Relaxed structures: I4/mmm Y2BiO2(001) on Fd-3m Si(100)

1 cell of Y2BiO2(001) on 1 of Si(100), with [100] along [011]; the film is strained by −0.4% and −0.4% in the plane and +0.4% along its normal. The learned potential PET-MAD placed the film on the substrate, for up to three pairs of terminations. DFT then relaxed up to 6 Å on each side of the interface, with the rest of the substrate held and the rest of the film rigid, and the same atoms of each slab alone.

The interface (2 Bi, 2 H, 4 O, 17 Si and 4 Y atoms), relaxed in r2SCAN+rVV10:
29
Lattice="3.8403 0 0 0 3.8403 0 0 0 50.4" pbc="T T F"
H 1.923 1.659 7.026
H 1.915 3.691 8.176
Si 1.92 2.223 8.4
Si 3.839 1.895 9.691
Si 0 3.818 11.047
Si 1.92 0.002 12.404
Si 1.92 1.92 13.758
Si 0 1.92 15.116
Si 0 0 16.474
Si 1.92 0 17.831
Si 1.92 1.92 19.189
Si 0 1.92 20.547
Si 0 0 21.905
Si 1.92 0 23.262
Si 1.92 1.92 24.62
Si 0 1.92 25.988
Si 0 0 27.353
Si 1.92 0 28.748
Si 1.92 1.92 30.142
Y 0.001 0 32.15
O 1.921 0 33.245
O 0.001 1.92 33.278
Y 1.921 1.92 34.366
Bi 0 0 36.63
Y 1.911 1.921 38.847
O 1.913 0.001 39.937
O 3.833 1.92 39.938
Y 3.83 3.84 41.066
Bi 1.915 1.917 43.529

The strained slab of I4/mmm Y2BiO2(001) alone (2 Bi, 4 O and 4 Y atoms), relaxed in r2SCAN+rVV10:
10
Lattice="3.8403 0 0 0 3.8403 0 0 0 25.6" pbc="T T F"
Y 0.005 3.837 7.222
O 0.005 1.916 8.202
O 1.925 3.837 8.201
Y 1.925 1.917 9.435
Bi 0.005 3.836 11.489
Y 1.916 1.917 13.707
O 3.838 1.916 14.798
O 1.919 3.837 14.797
Y 3.836 3.836 15.926
Bi 1.921 1.913 18.389

The interface (2 Bi, 2 H, 4 O, 17 Si and 4 Y atoms), relaxed in r2SCAN+rVV10:
29
Lattice="3.8403 0 0 0 3.8403 0 0 0 50.4" pbc="T T F"
H 1.923 1.659 7.421
H 1.915 3.691 8.57
Si 1.92 2.223 8.794
Si 3.839 1.895 10.085
Si 0 3.818 11.442
Si 1.92 0.002 12.798
Si 1.92 1.92 14.153
Si 0 1.92 15.51
Si 0 0 16.868
Si 1.92 0 18.226
Si 1.92 1.92 19.584
Si 0 1.92 20.941
Si 0 0 22.299
Si 1.92 0 23.657
Si 1.92 1.92 25.015
Si 0 1.92 26.384
Si 3.84 3.84 27.752
Si 1.92 0 29.118
Si 1.919 1.92 30.461
Bi 3.839 1.915 32.249
Y 1.914 3.833 34.398
O 1.914 1.913 35.45
O 3.834 3.833 35.463
Y 3.834 1.913 36.62
Bi 1.913 3.832 38.715
Y 3.829 1.915 40.785
O 1.912 1.914 42.011
O 3.831 3.835 42.014
Y 1.911 3.835 42.994

The strained slab of I4/mmm Y2BiO2(001) alone (2 Bi, 4 O and 4 Y atoms), relaxed in r2SCAN+rVV10:
10
Lattice="3.8403 0 0 0 3.8403 0 0 0 25.6" pbc="T T F"
Bi 3.828 1.903 7.159
Y 1.909 3.825 9.7
O 1.909 1.904 10.806
O 3.829 3.824 10.806
Y 3.829 1.904 11.911
Bi 1.91 3.825 14.107
Y 3.826 1.908 16.176
O 1.909 1.907 17.402
O 3.828 3.828 17.405
Y 1.908 3.828 18.385
